Relaxed surfaces of Pd4Se (P-421c)

Miller indices refer to the conventional cell with roughly a = 5.3 Å, c = 5.7 Å. A slab's termination, or an adsorbate's site, needn't be the most stable one. Unless it was free, the lattice is the bulk crystal's, which may come from another functional.

A (100) slab with O added as an adsorbate (OPd32Se8), relaxed in RPBE with the first 27 atoms held:
41
Lattice="7.8969 0 0 0.6334 7.8715 0 0 0 24.9907" pbc="T T F"
Se 0.66 7.792 5.941
Pd 2.307 0.515 6.704
Pd 6.542 4.202 6.759
Pd 1.414 5.847 7.232
Pd 4.891 1.914 7.324
Pd 6.691 6.977 7.352
Pd 2.508 3.213 7.507
Pd 7.678 1.541 7.777
Pd 4.178 5.394 7.795
Se 4.614 7.755 8.421
Se 0.346 3.895 8.45
Pd 2.16 7.625 9.323
Pd 5.736 3.647 9.353
Pd 3.277 1.998 9.896
Pd 7.522 5.903 9.853
Pd 5.883 0.825 9.975
Pd 2.26 4.805 10.009
Pd 0.456 2.419 10.485
Pd 4.727 6.358 10.507
Se 8.509 7.835 11.216
Se 4.227 3.918 11.275
Pd 2.452 0.266 11.984
Pd 6.713 4.196 12.006
Pd 4.926 1.862 12.516
Pd 1.339 5.803 12.482
Pd 2.222 3.089 12.638
Pd 6.519 7.042 12.595
Pd 7.719 1.541 13.087
Pd 4.11 5.442 13.178
Se 3.891 0.011 14.011
Se 8.186 4.054 14.057
Pd 5.83 3.639 14.721
Pd 2.182 7.675 14.715
Pd 3.362 2.177 15.099
Pd 7.716 6.188 15.098
Pd 5.948 0.812 15.213
Pd 2.336 4.788 15.309
Pd 0.534 2.248 15.676
Pd 4.941 6.182 15.758
O 7.784 0.178 15.996
Se 4.259 3.952 16.595

A (100) slab with O added as an adsorbate (OPd32Se8), relaxed in RPBE with the first 27 atoms held:
41
Lattice="7.8969 0 0 0.6334 7.8715 0 0 0 24.9907" pbc="T T F"
Se 0.66 7.792 5.941
Pd 2.307 0.515 6.704
Pd 6.542 4.202 6.759
Pd 1.414 5.847 7.232
Pd 4.891 1.914 7.324
Pd 6.691 6.977 7.352
Pd 2.508 3.213 7.507
Pd 7.678 1.541 7.777
Pd 4.178 5.394 7.795
Se 4.614 7.755 8.421
Se 0.346 3.895 8.45
Pd 2.16 7.625 9.323
Pd 5.736 3.647 9.353
Pd 3.277 1.998 9.896
Pd 7.522 5.903 9.853
Pd 5.883 0.825 9.975
Pd 2.26 4.805 10.009
Pd 0.456 2.419 10.485
Pd 4.727 6.358 10.507
Se 8.509 7.835 11.216
Se 4.227 3.918 11.275
Pd 2.452 0.266 11.984
Pd 6.713 4.196 12.006
Pd 4.926 1.862 12.516
Pd 1.339 5.803 12.482
Pd 2.222 3.089 12.638
Pd 6.519 7.042 12.595
Pd 7.705 1.453 13.163
Pd 4.147 5.462 13.213
Se 3.853 0.019 13.959
Se 0.331 3.971 13.992
Pd 5.851 3.623 14.75
Pd 2.164 7.643 14.699
Pd 3.357 2.174 15.087
Pd 7.753 6.147 15.06
Pd 5.911 0.861 15.346
Pd 2.368 4.85 15.277
Pd 0.565 2.268 15.69
Pd 4.934 6.27 15.907
O 6.771 7.106 16.519
Se 4.221 3.975 16.562

A (100) slab with O2H added as an adsorbate (HO2Pd32Se8), relaxed in RPBE with the first 27 atoms held:
43
Lattice="7.8969 0 0 0.6334 7.8715 0 0 0 24.9907" pbc="T T F"
Se 0.66 7.792 5.941
Pd 2.307 0.515 6.704
Pd 6.542 4.202 6.759
Pd 1.414 5.847 7.232
Pd 4.891 1.914 7.324
Pd 6.691 6.977 7.352
Pd 2.508 3.213 7.507
Pd 7.678 1.541 7.777
Pd 4.178 5.394 7.795
Se 4.614 7.755 8.421
Se 0.346 3.895 8.45
Pd 2.16 7.625 9.323
Pd 5.736 3.647 9.353
Pd 3.277 1.998 9.896
Pd 7.522 5.903 9.853
Pd 5.883 0.825 9.975
Pd 2.26 4.805 10.009
Pd 0.456 2.419 10.485
Pd 4.727 6.358 10.507
Se 8.509 7.835 11.216
Se 4.227 3.918 11.275
Pd 2.452 0.266 11.984
Pd 6.713 4.196 12.006
Pd 4.926 1.862 12.516
Pd 1.339 5.803 12.482
Pd 2.222 3.089 12.638
Pd 6.519 7.042 12.595
Pd 7.72 1.51 13.122
Pd 4.12 5.469 13.158
Se 3.871 0.042 13.983
Se 8.156 4.089 14.081
Pd 2.141 7.632 14.587
Pd 5.756 3.622 14.672
Pd 3.238 2.158 15.119
Pd 5.883 0.837 15.218
Pd 2.359 4.846 15.277
Pd 7.762 6.162 15.29
Pd 0.417 2.339 15.718
Pd 4.919 6.218 15.749
Se 4.233 3.962 16.554
O 7.523 7.71 16.807
H 0.933 0.057 17.114
O 0.208 0.705 17.254

A (100) slab with O2H added as an adsorbate (HO2Pd32Se8), relaxed in RPBE with the first 27 atoms held:
43
Lattice="7.8969 0 0 0.6334 7.8715 0 0 0 24.9907" pbc="T T F"
Se 0.66 7.792 5.941
Pd 2.307 0.515 6.704
Pd 6.542 4.202 6.759
Pd 1.414 5.847 7.232
Pd 4.891 1.914 7.324
Pd 6.691 6.977 7.352
Pd 2.508 3.213 7.507
Pd 7.678 1.541 7.777
Pd 4.178 5.394 7.795
Se 4.614 7.755 8.421
Se 0.346 3.895 8.45
Pd 2.16 7.625 9.323
Pd 5.736 3.647 9.353
Pd 3.277 1.998 9.896
Pd 7.522 5.903 9.853
Pd 5.883 0.825 9.975
Pd 2.26 4.805 10.009
Pd 0.456 2.419 10.485
Pd 4.727 6.358 10.507
Se 8.509 7.835 11.216
Se 4.227 3.918 11.275
Pd 2.452 0.266 11.984
Pd 6.713 4.196 12.006
Pd 4.926 1.862 12.516
Pd 1.339 5.803 12.482
Pd 2.222 3.089 12.638
Pd 6.519 7.042 12.595
Pd 7.701 1.466 13.155
Pd 4.127 5.482 13.161
Se 8.191 3.979 14.031
Se 3.906 0.064 14.053
Pd 5.747 3.616 14.679
Pd 2.135 7.663 14.652
Pd 7.642 6.177 14.955
Pd 3.149 2.169 15.14
Pd 2.301 4.883 15.257
Pd 5.861 0.78 15.359
Pd 0.339 2.316 15.76
Pd 4.922 6.189 15.785
Se 4.166 3.947 16.532
O 7.332 0.786 16.957
O 6.792 1.377 18.21
H 6.951 0.625 18.812

A (100) slab with O2H added as an adsorbate (HO2Pd32Se8), relaxed in RPBE with the first 27 atoms held:
43
Lattice="7.8969 0 0 0.6334 7.8715 0 0 0 24.9907" pbc="T T F"
Se 0.66 7.792 5.941
Pd 2.307 0.515 6.704
Pd 6.542 4.202 6.759
Pd 1.414 5.847 7.232
Pd 4.891 1.914 7.324
Pd 6.691 6.977 7.352
Pd 2.508 3.213 7.507
Pd 7.678 1.541 7.777
Pd 4.178 5.394 7.795
Se 4.614 7.755 8.421
Se 0.346 3.895 8.45
Pd 2.16 7.625 9.323
Pd 5.736 3.647 9.353
Pd 3.277 1.998 9.896
Pd 7.522 5.903 9.853
Pd 5.883 0.825 9.975
Pd 2.26 4.805 10.009
Pd 0.456 2.419 10.485
Pd 4.727 6.358 10.507
Se 8.509 7.835 11.216
Se 4.227 3.918 11.275
Pd 2.452 0.266 11.984
Pd 6.713 4.196 12.006
Pd 4.926 1.862 12.516
Pd 1.339 5.803 12.482
Pd 2.222 3.089 12.638
Pd 6.519 7.042 12.595
Pd 7.706 1.478 13.147
Pd 4.123 5.487 13.159
Se 8.192 3.965 14.025
Se 3.873 0.068 14.051
Pd 5.737 3.616 14.67
Pd 2.103 7.678 14.655
Pd 7.645 6.156 14.963
Pd 3.132 2.167 15.147
Pd 2.297 4.879 15.249
Pd 5.881 0.761 15.301
Pd 0.279 2.31 15.764
Pd 4.915 6.193 15.772
Se 4.167 3.95 16.529
O 7.06 1.037 17.089
O 8.356 7.678 17.6
H 7.754 7.473 18.343
